Orthorhombic KAu2As from first principles

KAu2As was derived from CsAu2P (Cmcm; itself a constructed crystal) by replacing P by As, then replacing Cs by K.

Method
VASP relaxed the cell in r2SCAN, with PBE PAW potentials (K_sv, As, Au), a 450 eV cutoff, Gaussian smearing of 0.02 eV. That geometry also served for the hybrid HSE06 (VASP). A copy was also relaxed with PBEsol (Quantum ESPRESSO) and the machine-learned potential PET-MAD-S 1.6+D3(BJ).

Computing times, on virtual CPUs of a shared AMD EPYC server
Method | k-points | One run
r2SCAN (VASP) | 6×6×4 | not given
r2SCAN (GPAW) | 6×6×4 | 3.8 min on 8 CPUs
PBEsol (Quantum ESPRESSO) | 6×6×4 | not given
SCAN (VASP) | 6×6×4 | not given
HSE06 (VASP) | 3×3×2 | not given
PET-MAD-S 1.6+D3(BJ) | n/a | 1.1 s on 1 CPU
One run is the wall time to compute the 8-atom cell from scratch, at fixed geometry with those k-points, plus any analysis of its bands, orbitals and charges, which differs between methods.

Structure
The crystal is orthorhombic (Cmcm). Its primitive cell in fractional coordinates:
a, b, c = 7.228, 7.228, 7.115 Å; α, β, γ = 90°, 90°, 141.73°
As 0.8765 0.1235 0.75
As 0.1235 0.8765 0.25
K 0.6273 0.3727 0.75
K 0.3727 0.6273 0.25
Au 0 0 0.5
Au 0 0 0
Au 0.3332 0.6668 0.75
Au 0.6668 0.3332 0.25

Properties
Band gap (eV): r2SCAN gives 0.96, HSE06 gives 1.44, PBEsol gives 0.70
Formation energy (eV/atom): r2SCAN gives −0.402, PBEsol gives −0.223, PET-MAD-S 1.6+D3(BJ) gives −0.372
Volume per atom (Å³): r2SCAN gives 28.78, PBEsol gives 27.91, PET-MAD-S 1.6+D3(BJ) gives 27.82
Bulk modulus (GPa): PET-MAD-S 1.6+D3(BJ) gives 29
Harmonic-mean electron mass (m_e): r2SCAN gives 0.198

In r2SCAN the gap is indirect; the valence edge is mainly As p and Au d.

Stability
At 0 K, PET-MAD-S 1.6+D3(BJ) finds no imaginary vibration in a supercell of 64 atoms.